Relaxed structures: amorphous SiO2/HfO2 with an oxide layer of 75% P and 25% Mg

Each slab has the added oxide between SiO2 below and HfO2 above. Learned potentials melted, quenched and relaxed it. DFT then relaxed only its middle, for up to 12 steps.

A slab (Hf24Mg2O113P6Si24), relaxed in r2SCAN:
169
Lattice="10.5 0 0 0 10.5 0 0 0 30" pbc="T T F"
O 5.556 5.339 5.402
O 2.915 6.08 5.429
O 3.831 10.454 5.442
O 4.749 7.971 5.523
O 6.627 9.704 5.546
O 1.243 9.675 5.676
Si 4.431 6.442 5.908
O 9.223 9.119 5.944
O 7.293 3.114 5.954
Si 5.069 9.499 5.981
O 1.045 4.351 6.063
O 0.517 7.113 6.061
Si 2.395 0.167 6.24
O 1.891 1.73 6.295
Si 1.555 5.878 6.319
O 9.864 2.401 6.366
Si 6.113 4.17 6.401
Si 0.204 8.68 6.453
Si 7.862 9.688 6.622
Si 0.844 2.901 6.799
Si 8.362 2.306 6.932
O 4.822 3.277 6.873
O 8.015 0.734 7.111
O 4.457 6.346 7.522
O 5.171 9.845 7.58
O 6.718 4.893 7.74
O 2.683 10.059 7.727
O 7.599 8.615 7.837
O 1.917 5.953 7.9
O 0.293 8.938 8.06
O 8.348 3.036 8.403
O 0.941 3.118 8.413
Si 4.509 2.993 8.453
Si 3.371 5.82 8.585
Si 4.021 10.445 8.562
O 3.85 1.557 8.652
Si 7.117 3.914 8.983
O 3.652 4.265 9.002
O 5.886 2.92 9.297
Si 7.675 8.359 9.428
Si 10.374 9.228 9.569
O 9.635 0.173 9.785
O 6.794 7.072 9.779
O 3.403 6.756 9.875
O 9.225 8.133 9.933
Si 0.871 2.893 10.019
O 4.079 9.874 10.044
O 7.491 4.673 10.345
O 7.046 9.575 10.291
O 1.752 1.54 10.38
O 1.212 9.341 10.508
O 9.882 2.591 10.645
O 1.386 4.209 10.782
Si 6.786 5.984 10.971
Si 9.478 1.108 11.133
Si 1.514 0.232 11.314
O 5.252 5.712 11.383
Si 3.896 6.615 11.409
Si 4.196 9.693 11.647
O 8.02 0.951 11.805
Si 7.086 10.114 11.818
O 4.151 8.124 11.926
O 0.161 0.567 12.162
O 7.599 6.492 12.245
O 5.534 10.418 12.188
O 2.871 0.055 12.261
Si 1.763 4.628 12.322
O 2.778 5.878 12.26
O 7.753 9.05 12.84
O 0.371 5.365 12.916
O 2.323 3.398 13.131
Si 7.891 7.541 13.428
Mg 2.921 1.738 13.778
O 9.471 7.275 13.792
O 4.87 2.139 14.196
O 7.316 4.188 14.202
O 4.896 6.027 14.236
P 10.484 6.153 14.21
Mg 5.385 4.213 14.449
O 9.267 2.557 14.472
O 4.803 8.605 14.521
O 6.973 7.318 14.731
P 8.574 3.869 14.939
O 9.56 5.083 14.983
P 5.339 7.303 14.951
O 1.034 6.613 15.107
O 1.797 1.331 15.315
O 6.887 1.212 15.549
P 5.428 1.73 15.576
O 4.552 0.653 16.2
Hf 8.781 1.476 16.199
O 5.411 3.118 16.308
O 8.383 3.536 16.445
O 5.161 7.03 16.464
O 9.639 10.154 16.469
P 1.79 1.942 16.682
O 2.745 3.103 16.883
O 8.979 7.765 17.042
O 0.285 2.288 17.083
P 9.496 9.11 17.559
O 2.211 0.912 17.814
O 3.137 8.621 18.033
O 3.315 5.344 18.121
Hf 4.29 10.304 18.072
O 8.34 1.742 18.172
Hf 4.47 3.62 18.192
O 0.348 8.665 18.214
O 8.57 5.148 18.307
O 5.793 5.172 18.285
O 5.692 8.874 18.333
O 0.562 5.059 18.359
Hf 4.53 6.987 18.365
O 5.24 1.645 18.539
Hf 9.627 3.455 18.57
Hf 9.845 6.662 18.587
O 8.563 9.586 18.689
Hf 6.911 1.836 19.713
O 3.056 3.312 19.693
Hf 2.07 5.205 19.701
Hf 1.927 8.729 19.706
Hf 7.142 5.208 19.754
Hf 7.071 8.661 19.777
Hf 1.952 1.532 19.857
O 8.352 7.025 19.885
O 3.289 10.434 19.888
O 3.097 6.998 19.971
O 0.502 3.125 20.093
O 8.27 3.427 20.063
O 5.828 6.973 20.148
O 5.771 3.506 20.186
O 0.616 6.946 20.186
O 0.71 10.453 20.249
O 6.312 10.477 20.299
O 1.784 1.684 21.876
O 7.034 1.684 21.874
O 1.786 5.184 21.878
O 7.035 5.185 21.876
O 1.788 8.679 21.881
O 7.036 8.682 21.877
O 4.508 1.692 22.07
O 9.757 1.683 22.068
O 4.506 5.194 22.072
O 9.758 5.187 22.072
O 4.508 8.689 22.071
O 9.76 8.683 22.071
Hf 0.373 3.435 22.358
Hf 5.623 3.442 22.358
Hf 0.377 6.935 22.363
Hf 5.625 6.941 22.36
Hf 0.374 10.434 22.359
Hf 5.623 10.44 22.357
Hf 3.037 1.69 23.46
Hf 8.285 1.683 23.458
Hf 3.037 5.19 23.464
Hf 8.288 5.184 23.461
Hf 3.04 8.688 23.465
Hf 8.289 8.683 23.461
O 1.741 3.44 23.834
O 6.991 3.438 23.832
O 1.746 6.935 23.839
O 6.996 6.936 23.834
O 1.742 10.44 23.833
O 6.99 10.438 23.832
O 4.184 3.442 23.884
O 9.433 3.432 23.882
O 4.189 6.942 23.891
O 9.438 6.936 23.889
O 4.184 10.441 23.882
O 9.433 10.434 23.883

A slab (Hf24Mg2O113P6Si24), relaxed in r2SCAN:
169
Lattice="10.5 0 0 0 10.5 0 0 0 30" pbc="T T F"
O 7.792 6.409 5.39
O 9.318 0.576 5.503
O 6.5 4.325 5.543
O 5.131 6.697 5.498
O 0.735 9.336 5.527
O 4.4 3.028 5.58
O 9.634 3.344 5.674
O 7.236 1.981 5.829
O 1.735 3.892 5.765
O 2.828 7.731 5.787
O 10.344 5.91 5.881
Si 6.416 5.857 5.964
Si 5.953 2.95 6.145
O 9.013 8.357 6.143
Si 8.843 1.992 6.164
Si 9.833 9.723 6.24
Si 0.259 4.372 6.284
Si 9.035 6.769 6.345
Si 2.049 9.017 6.385
Si 3.193 3.701 6.493
O 2.794 10.474 6.492
Si 3.943 6.858 6.6
O 3.531 5.275 6.974
O 3.059 2.506 7.615
O 6.294 5.914 7.594
O 9.304 1.963 7.733
O 5.747 2.725 7.734
Si 2.815 0.906 7.845
O 4.352 7.884 7.837
O 9.842 10.011 7.84
O 0.318 4.396 7.912
O 8.743 6.346 7.918
O 1.593 8.544 7.867
O 1.346 0.961 8.536
Si 10.226 0.905 8.567
O 3.918 0.04 8.73
Si 7.461 5.685 8.696
O 7.516 4.09 9.013
Si 4.293 8.961 9.096
Si 6.275 3.048 9.21
Si 0.639 5.039 9.345
O 1.534 6.383 9.289
Si 1.635 7.997 9.375
O 5.704 8.943 9.894
O 6.823 1.762 10.027
O 3.064 8.415 10.021
O 9.803 1.091 10.091
O 4.997 3.629 10.056
O 7.005 6.329 10.094
O 1.425 3.879 10.162
O 9.828 5.442 10.24
O 0.42 8.686 10.171
O 8.312 8.889 10.753
Si 6.725 8.964 11.169
Si 9.824 8.776 11.351
Si 6.859 1.471 11.634
Si 9.894 1.21 11.692
Si 4.781 3.714 11.674
Si 6.791 6.117 11.701
Si 1.479 3.617 11.757
Si 9.784 5.773 11.844
O 6.513 10.406 11.909
O 0.65 2.214 12.101
O 3.143 3.634 12.089
O 5.557 5.11 12.095
O 6.48 7.664 12.147
O 8.405 1.739 12.17
O 10.021 7.365 12.168
O 10.109 10.156 12.216
O 5.704 2.468 12.281
O 8.219 5.517 12.29
O 0.522 4.822 12.437
O 3.392 7.274 13.496
P 2.666 6.741 14.627
O 1.118 6.822 14.655
O 4.871 10.453 14.869
O 9.446 8.894 15.143
O 7.396 10.337 15.123
O 3.175 5.473 15.317
O 9.65 0.896 15.587
P 5.96 0.311 15.749
O 6.211 1.91 15.829
P 8.806 10.144 15.775
O 2.643 7.937 15.982
Hf 0.304 7.857 16.187
O 2.115 2.587 16.441
O 9.714 6.187 16.53
O 10.284 3.683 16.626
O 7.734 3.716 16.746
P 6.453 3.005 16.921
O 5.211 3.927 16.9
Hf 0.52 1.613 16.981
Hf 3.075 4.222 16.952
O 0.775 9.746 17.042
O 5.978 10.401 17.206
P 10.422 5.031 17.264
P 3.443 8.276 17.274
O 8.59 9.847 17.258
O 1.413 5.413 17.36
O 4.858 7.83 17.354
O 3.343 9.744 17.675
O 9.71 2.054 18.413
O 6.449 2.45 18.405
O 2.565 7.671 18.442
O 3.822 5.444 18.52
O 10.348 7.882 18.548
O 3.512 2.965 18.658
Mg 8.416 3.607 18.701
O 9.862 5.066 18.751
O 6.932 7.904 18.755
O 1.554 0.957 18.943
Hf 1.362 9.426 18.932
Hf 5.382 9.42 18.891
Hf 8.531 9.063 19.102
Hf 5.168 4.1 19.249
O 7.055 4.966 19.356
O 7.067 10.292 19.727
O 4.144 0.036 19.978
O 10.105 10.121 19.955
Hf 3.201 1.735 20.148
Hf 3.254 6.515 20.189
Hf 0.032 6.585 20.216
Hf 10.303 1.61 20.252
Hf 6.64 6.646 20.289
Mg 6.776 1.587 20.398
O 1.601 5.483 20.408
O 4.96 7.973 20.501
O 8.534 2.604 20.664
O 5.043 2.662 20.728
O 4.939 5.446 20.739
O 8.588 7.587 20.677
O 1.486 8.065 20.665
O 1.449 2.618 20.817
O 3.252 1.486 22.388
O 6.753 1.487 22.39
O 10.255 1.485 22.388
O 3.256 6.737 22.38
O 6.757 6.737 22.382
O 10.255 6.737 22.38
O 3.252 4.012 22.575
O 6.754 4.013 22.578
O 10.255 4.012 22.578
O 3.26 9.265 22.577
O 6.758 9.266 22.574
O 10.255 9.264 22.578
Hf 1.503 2.895 22.87
Hf 5.003 2.897 22.867
Hf 8.503 2.897 22.869
Hf 1.507 8.149 22.861
Hf 5.008 8.149 22.861
Hf 8.505 8.148 22.864
Hf 3.258 0.232 23.971
Hf 6.757 0.233 23.971
Hf 10.256 0.232 23.972
Hf 3.254 5.485 23.963
Hf 6.755 5.485 23.965
Hf 10.256 5.484 23.965
O 1.503 1.525 24.346
O 5 1.529 24.344
O 8.507 1.527 24.344
O 1.504 6.777 24.333
O 5.005 6.78 24.335
O 8.508 6.778 24.337
O 1.506 4.335 24.395
O 5.003 4.339 24.39
O 8.504 4.337 24.393
O 1.508 9.583 24.391
O 5.01 9.586 24.393
O 8.503 9.584 24.396

A slab (Hf24Mg2O113P6Si24), relaxed in r2SCAN:
169
Lattice="10.5 0 0 0 10.5 0 0 0 30" pbc="T T F"
O 3.676 7.601 5.293
O 3.082 10.198 5.426
O 5.307 5.463 5.508
O 2.122 2.226 5.589
O 2.661 4.949 5.583
O 0.123 4.007 5.785
O 5.762 9.239 5.8
Si 3.829 6.07 5.89
O 0.396 0.261 6.017
O 7.866 4.524 6.042
O 7.292 7.121 6.033
Si 4.127 9.036 5.972
O 8.884 2.026 6.143
Si 1.704 3.715 6.146
O 8.358 9.813 6.096
Si 1.979 0.696 6.165
Si 6.698 5.622 6.389
Si 9.169 3.607 6.467
Si 7.172 8.71 6.465
Si 9.377 0.523 6.595
O 3.804 6.419 7.473
O 4.008 9.13 7.588
O 1.901 3.538 7.749
O 2.336 0.606 7.76
O 6.119 5.39 7.941
O 9.402 3.874 8.052
O 7.287 8.563 8.099
O 9.405 0.626 8.222
O 8.967 6.445 8.336
Si 3.455 10.267 8.584
Si 4.685 5.792 8.664
Si 9.754 5.168 8.957
O 0.86 5.498 9.009
Si 8.414 7.812 9.01
O 4.608 0.813 9.107
Si 2.045 4.367 9.119
O 3.639 4.683 9.269
O 9.681 8.786 9.25
Si 9.624 10.363 9.629
O 2.839 9.496 9.848
O 4.945 6.739 9.946
O 0.482 0.304 10.371
O 1.622 3.568 10.446
O 7.768 7.478 10.43
O 9.305 4.846 10.469
Si 4.777 1.113 10.694
O 8.459 0.062 10.793
O 6.151 1.902 10.971
O 6.613 4.585 10.961
O 3.507 1.977 11.168
Si 3.304 9.373 11.397
O 4.705 10.208 11.511
Si 8.153 4.781 11.565
Si 4.681 6.833 11.552
Si 2.245 2.81 11.716
O 3.458 7.845 11.796
Si 6.454 3.199 11.871
Si 0.853 0.359 11.961
Si 7.535 7.447 12.021
O 1.078 1.897 12.336
O 4.287 5.518 12.349
O 5.97 7.439 12.291
O 2.151 9.999 12.313
O 8.03 3.349 12.368
Si 8.599 10.218 12.385
O 8.244 6.075 12.535
O 8.117 8.742 12.746
O 10.135 10.3 12.835
O 2.689 3.717 12.948
O 5.366 3.3 13.044
O 7.801 0.774 13.359
Si 4.127 4.311 13.389
P 8.177 1.247 14.802
O 9.215 2.371 14.753
O 4.088 4.556 14.968
O 6.774 1.83 15.257
O 1.96 2.593 15.571
O 8.568 0.137 15.71
Hf 0.168 3.351 15.847
O 2.416 8.987 16.286
O 6.942 4.016 16.415
O 0.197 7.729 16.357
Hf 3.255 3.67 16.512
O 1.565 4.89 16.501
O 5.448 9.643 16.474
P 6.454 2.619 16.605
O 9.542 4.955 16.624
O 4.972 2.487 16.843
P 1.136 8.851 16.974
O 0.373 10.08 17.362
Mg 9.196 0.384 17.546
O 10.314 2.331 17.457
Hf 0.344 6.126 17.507
O 6.733 7.626 17.534
P 5.586 8.687 17.543
O 7.289 1.876 17.73
Mg 7.926 5.007 17.726
O 4.233 7.797 17.822
O 3.925 5.282 18.037
O 2.607 2.26 18.351
O 1.3 8.012 18.45
P 4.151 6.559 18.761
O 9.054 6.499 18.881
O 5.832 9.281 19.016
O 6.447 4.154 19.108
O 1.164 4.757 19.064
O 8.681 9.394 19.077
Hf 0.445 2.835 19.281
O 2.46 10.314 19.263
O 9.119 3.97 19.376
Hf 7.529 7.801 19.445
P 2.835 1.287 19.529
O 5.439 6.634 19.625
Hf 7.614 2.6 19.676
O 9.462 1.455 19.807
O 3.04 6.786 19.845
O 4.28 1.262 20.09
Hf 1.915 8.653 20.278
O 1.788 1.83 20.526
O 7.09 0.969 20.723
Hf 5.876 4.992 20.823
Hf 9.415 5.474 20.791
Hf 5.453 10.227 20.814
Hf 8.968 10.305 20.811
Hf 2.045 5.16 20.854
O 7.555 6.316 20.942
O 0.617 6.62 20.989
O 3.923 4.355 21.169
O 0.258 9.312 21.195
O 0.37 3.941 21.31
O 3.827 9.044 21.253
O 7.281 8.997 21.251
O 7.342 3.69 21.398
O 5.603 10.321 22.947
O 9.093 10.321 22.949
O 2.104 5.07 22.957
O 5.607 5.073 22.959
O 9.096 5.071 22.961
O 2.102 10.319 22.953
O 2.107 2.541 23.146
O 9.102 2.545 23.149
O 2.106 7.791 23.148
O 9.104 7.791 23.149
O 5.604 2.544 23.151
O 5.608 7.791 23.152
Hf 0.355 3.658 23.438
Hf 3.855 3.658 23.439
Hf 7.353 3.661 23.442
Hf 0.354 8.906 23.434
Hf 3.857 8.905 23.433
Hf 7.355 8.907 23.433
Hf 2.105 1.069 24.536
Hf 5.603 1.067 24.536
Hf 9.101 1.07 24.535
Hf 2.106 6.321 24.541
Hf 5.607 6.32 24.545
Hf 9.104 6.321 24.545
O 0.356 5.024 24.912
O 3.855 5.023 24.915
O 7.352 5.024 24.923
O 0.347 10.274 24.905
O 3.857 10.271 24.906
O 7.35 10.274 24.907
O 0.356 2.214 24.958
O 3.852 2.213 24.965
O 7.353 2.216 24.965
O 0.355 7.467 24.963
O 3.856 7.466 24.963
O 7.358 7.469 24.967

A slab (Hf24Mg2O113P6Si24), relaxed in r2SCAN:
169
Lattice="10.5 0 0 0 10.5 0 0 0 30" pbc="T T F"
O 2.317 4.683 5.284
O 10.159 4.002 5.446
O 4.77 3.497 5.477
O 4.715 6.122 5.554
O 7.372 3.883 5.836
Si 3.841 4.795 5.876
O 1.594 2.268 6.058
Si 1.159 3.825 6.072
O 6.919 7.622 6.088
O 6.469 1.469 6.309
O 2.811 0.039 6.43
Si 6.066 3.047 6.36
Si 8.874 3.632 6.398
O 8.157 9.908 6.431
Si 5.41 7.195 6.564
O 4.389 8.449 6.632
O 8.982 2.022 6.691
O 9.612 7.793 6.845
Si 7.846 0.887 6.987
Si 8.081 8.376 6.972
Si 2.26 1.358 7.206
Si 3.17 9.232 7.323
O 3.602 4.779 7.475
O 1.856 8.238 7.49
O 1.033 4.197 7.659
O 8.996 4.578 7.72
O 5.712 3.369 7.932
O 3.384 2.216 8.019
Si 0.318 7.854 7.965
O 5.585 6.609 8.079
O 1.217 0.791 8.309
Si 4.162 3.597 8.418
O 7.567 8.204 8.531
O 7.768 0.681 8.572
Si 10.361 4.846 8.573
O 0.245 6.421 8.739
O 3.718 9.927 8.7
O 10.392 9.069 8.942
Si 6.41 7.36 9.248
Si 0.454 10.496 9.472
O 9.866 1.071 9.921
O 3.844 3.965 9.938
Si 8.277 1.137 10.039
O 5.579 8.489 10.011
O 10.174 4.261 10.066
O 6.867 6.177 10.227
Si 4.337 9.488 10.156
O 8.077 2.69 10.496
O 1.135 10.136 10.903
O 4.799 0.313 10.993
O 3.299 8.593 11.029
O 7.719 0.155 11.167
Si 9.126 3.725 11.176
Si 4.226 3.79 11.491
O 5.834 3.985 11.545
O 9.411 8.567 11.545
Si 6.742 5.338 11.591
O 8.251 4.871 11.924
O 3.696 2.38 12.066
Si 0.241 9.391 12.071
Si 8.395 9.683 12.301
Si 4.307 0.911 12.437
O 10.067 3.11 12.376
O 3.604 5.031 12.37
Si 2.927 8.744 12.603
O 5.955 6.292 12.657
O 1.349 8.529 12.867
O 9.789 10.411 12.935
O 3.358 10.246 13.02
Si 4.437 6.143 13.201
O 7.308 9.181 13.288
O 3.705 7.545 13.389
O 5.361 1.296 13.63
P 10.135 2.929 13.912
O 0.981 2.148 14.097
O 8.994 2.082 14.425
O 10.165 4.25 14.688
O 4.672 5.459 14.735
Mg 6.648 9.19 15.011
P 5.393 1.185 15.228
O 7.16 5.169 15.177
O 2.44 0.534 15.4
O 6.099 7.433 15.506
O 6.891 1.275 15.618
P 1.542 1.654 15.588
P 5.928 5.975 15.623
O 5.051 10.258 15.591
O 4.716 2.432 15.825
O 2.095 3.002 16.099
O 9.267 7.105 16.099
Hf 8.847 4.928 16.227
O 8.365 9.502 16.192
Hf 8.742 1.275 16.332
O 0.255 1.357 16.403
Hf 3.601 4.239 16.488
O 2.263 5.612 16.698
P 9.248 8.403 16.901
O 5.461 5.486 16.988
O 8.362 3.093 17.104
O 0.095 8.942 17.285
O 8.378 5.548 17.951
O 8.383 8.209 18.28
O 8.232 0.71 18.397
O 5.591 0.777 18.525
O 3.644 4.309 18.46
O 2.538 1.385 18.62
O 2.821 7.673 18.607
O 5.708 7.91 18.557
Hf 1.923 5.811 18.659
O 1.204 3.742 18.751
Mg 1.451 9.103 18.807
Hf 6.784 6.159 18.901
Hf 6.679 9.603 18.919
Hf 6.848 2.389 18.978
O 6.253 4.249 19.098
O 0.28 6.717 19.288
P 1.665 2.441 19.352
O 0.402 1.756 19.864
O 10.457 9.485 20.04
Hf 4.064 0.751 20.069
Hf 4.118 7.841 20.096
Hf 9.332 0.639 20.198
Hf 9.404 7.745 20.151
Hf 4.472 4.343 20.264
O 5.239 2.408 20.37
O 5.29 6.173 20.387
O 5.259 9.6 20.359
O 7.965 2.238 20.542
O 2.812 5.882 20.539
O 7.918 6.404 20.518
O 7.914 9.538 20.541
O 2.753 9.607 20.468
O 2.639 2.685 20.579
O 3.882 0.789 22.235
O 9.134 0.782 22.242
O 3.88 4.29 22.239
O 9.131 4.287 22.242
O 3.876 7.798 22.237
O 9.128 7.787 22.241
O 1.357 0.789 22.43
O 6.608 0.788 22.435
O 1.355 4.29 22.43
O 6.608 4.289 22.436
O 1.352 7.791 22.43
O 6.603 7.789 22.433
Hf 2.473 2.54 22.72
Hf 7.723 2.538 22.728
Hf 2.469 6.042 22.721
Hf 7.72 6.04 22.727
Hf 2.472 9.54 22.719
Hf 7.721 9.538 22.726
Hf 5.136 0.787 23.82
Hf 10.39 0.786 23.822
Hf 5.136 4.288 23.823
Hf 10.388 4.287 23.823
Hf 5.133 7.79 23.821
Hf 10.386 7.788 23.823
O 1.037 2.537 24.243
O 3.844 2.541 24.192
O 6.284 2.538 24.249
O 9.097 2.54 24.198
O 1.034 6.039 24.246
O 3.84 6.044 24.192
O 6.281 6.039 24.249
O 9.094 6.04 24.197
O 1.036 9.539 24.246
O 3.843 9.545 24.192
O 6.284 9.537 24.248
O 9.094 9.538 24.199

A slab (Hf24Mg2O113P6Si24), relaxed in r2SCAN:
169
Lattice="10.5 0 0 0 10.5 0 0 0 30" pbc="T T F"
O 1.498 8.148 5.317
O 4.139 8.991 5.447
O 9.318 9.075 5.419
O 3.448 6.298 5.737
O 6.758 9.815 5.686
Si 2.994 7.885 5.92
Si 0.307 8.926 6.108
O 0.81 10.486 6.211
Si 8.231 9.89 6.345
Si 5.265 9.789 6.373
O 5.073 0.924 6.547
O 8.931 0.849 6.737
O 4.364 3.748 6.778
O 0.397 2.699 6.989
Si 3.603 5.219 6.998
Si 0.012 1.104 7.1
Si 4.455 2.186 7.384
O 2.082 4.79 7.428
O 2.825 8.132 7.528
O 10.45 8.149 7.527
O 2.952 1.601 7.583
O 5.263 8.869 7.75
O 8.076 9.159 7.778
Si 1.056 3.74 8.098
O 4.382 6.175 8.106
O 8.307 6.559 8.198
Si 4.171 7.804 8.386
Si 9.045 8.014 8.356
O 0.596 0.721 8.598
O 5.297 2.321 8.783
Si 2.056 1.378 8.916
O 6.665 4.502 8.899
O 10.365 4.466 8.905
O 1.83 2.941 9.299
Si 7.587 5.762 9.416
Si 6.142 3.243 9.733
O 4.102 8.274 9.898
O 9.342 8.197 9.956
O 2.58 0.559 10.188
O 6.545 6.687 10.255
O 7.232 10.353 10.362
O 7.302 2.421 10.496
Si 10.177 4.69 10.506
O 8.675 5.315 10.534
O 4.931 3.584 10.875
O 0.806 5.639 11.192
P 7.071 0.986 11.277
O 5.384 1.179 11.431
O 10.259 3.333 11.36
Si 3.862 8.337 11.48
Si 9.248 8.47 11.553
O 2.542 7.46 11.651
Si 2.593 0.524 11.808
Si 6.546 7.002 11.842
P 4.717 2.455 11.936
O 9.497 10.016 11.937
O 3.558 9.785 12.144
O 3.265 2.029 12.178
O 5.187 7.778 12.222
O 7.88 7.843 12.215
Si 1.236 6.774 12.27
O 10.458 7.74 12.371
O 1.245 0.412 12.656
O 7.536 1.099 12.661
O 6.561 5.603 12.742
Si 10.265 3.415 12.995
Si 10.15 0.425 13.088
O 5.346 3.027 13.193
O 9.816 1.935 13.447
O 4.059 5.219 13.401
O 9.407 4.609 13.539
O 1.299 3.568 13.557
Si 5.537 4.623 13.668
O 1.749 6.422 13.788
Mg 7.949 5.292 14.397
Si 3.067 5.838 14.52
O 9.774 10.223 14.556
O 6.29 4.515 15.025
O 2.687 2.012 15.076
Si 1.753 3.369 15.088
O 4.101 6.86 15.313
O 2.633 4.672 15.538
O 7.484 10.213 15.748
O 7.8 6.519 15.937
P 9.016 10.447 15.892
O 4.615 0.905 16.1
O 0.6 3.164 16.157
P 3.172 1.365 16.425
Mg 7.583 8.344 16.505
O 9.264 1.279 16.567
O 5.558 8.498 16.57
P 4.324 7.531 16.714
O 9.458 9.236 16.747
O 2.299 0.242 16.871
O 3.031 8.275 16.94
O 9.221 4.85 17.021
P 8.172 5.899 17.297
Hf 5.828 0.018 17.413
O 3.186 2.518 17.442
Hf 9.792 2.975 17.603
O 4.613 6.569 17.82
O 8.516 7.164 18.137
O 7.1 5.269 18.181
O 5.721 1.664 18.521
O 1.151 5.176 18.473
O 7.645 10.117 18.533
Hf 2.382 9.156 18.644
O 4.339 10.036 18.647
O 0.679 7.924 18.755
O 0.722 10.398 18.764
O 8.158 2.659 18.91
Hf 2.501 3.807 18.915
Hf 9.583 9.194 18.939
O 0.567 2.679 19.049
O 4.426 4.415 18.991
Hf 6.249 3.614 19.208
O 2.901 7.568 19.858
Hf 0.875 6.329 20.033
Hf 4.493 6.353 19.99
O 6.088 7.493 20.033
Hf 4.457 0.979 20.193
Hf 7.589 1.019 20.152
O 2.802 2.265 20.221
Hf 1.034 1.153 20.255
Hf 7.839 6.583 20.259
O 9.512 0.259 20.522
O 9.586 5.339 20.543
O 9.189 8.037 20.475
O 2.513 5.08 20.636
O 2.596 10.29 20.571
O 6.288 5.039 20.665
O 6.068 10.325 20.714
O 6.07 2.386 20.761
O 0.841 1.033 22.297
O 4.326 1.025 22.291
O 7.846 1.027 22.296
O 0.843 6.282 22.291
O 4.343 6.278 22.294
O 7.824 6.281 22.296
O 4.335 3.749 22.478
O 0.837 3.759 22.494
O 7.831 3.755 22.484
O 0.841 9.005 22.483
O 4.339 9.001 22.485
O 7.843 9.005 22.493
Hf 2.589 4.872 22.775
Hf 6.081 4.874 22.779
Hf 9.584 4.87 22.776
Hf 2.59 10.123 22.777
Hf 6.089 10.116 22.775
Hf 9.593 10.124 22.783
Hf 0.837 2.286 23.88
Hf 4.333 2.285 23.872
Hf 7.834 2.288 23.874
Hf 0.841 7.538 23.874
Hf 4.338 7.534 23.878
Hf 7.838 7.534 23.88
O 6.084 0.994 24.239
O 2.591 6.245 24.246
O 9.586 6.245 24.243
O 2.585 0.994 24.252
O 9.591 0.996 24.254
O 2.591 3.437 24.303
O 6.081 3.435 24.303
O 9.579 3.435 24.302
O 6.083 6.242 24.257
O 2.588 8.687 24.304
O 6.088 8.684 24.305
O 9.593 8.684 24.306
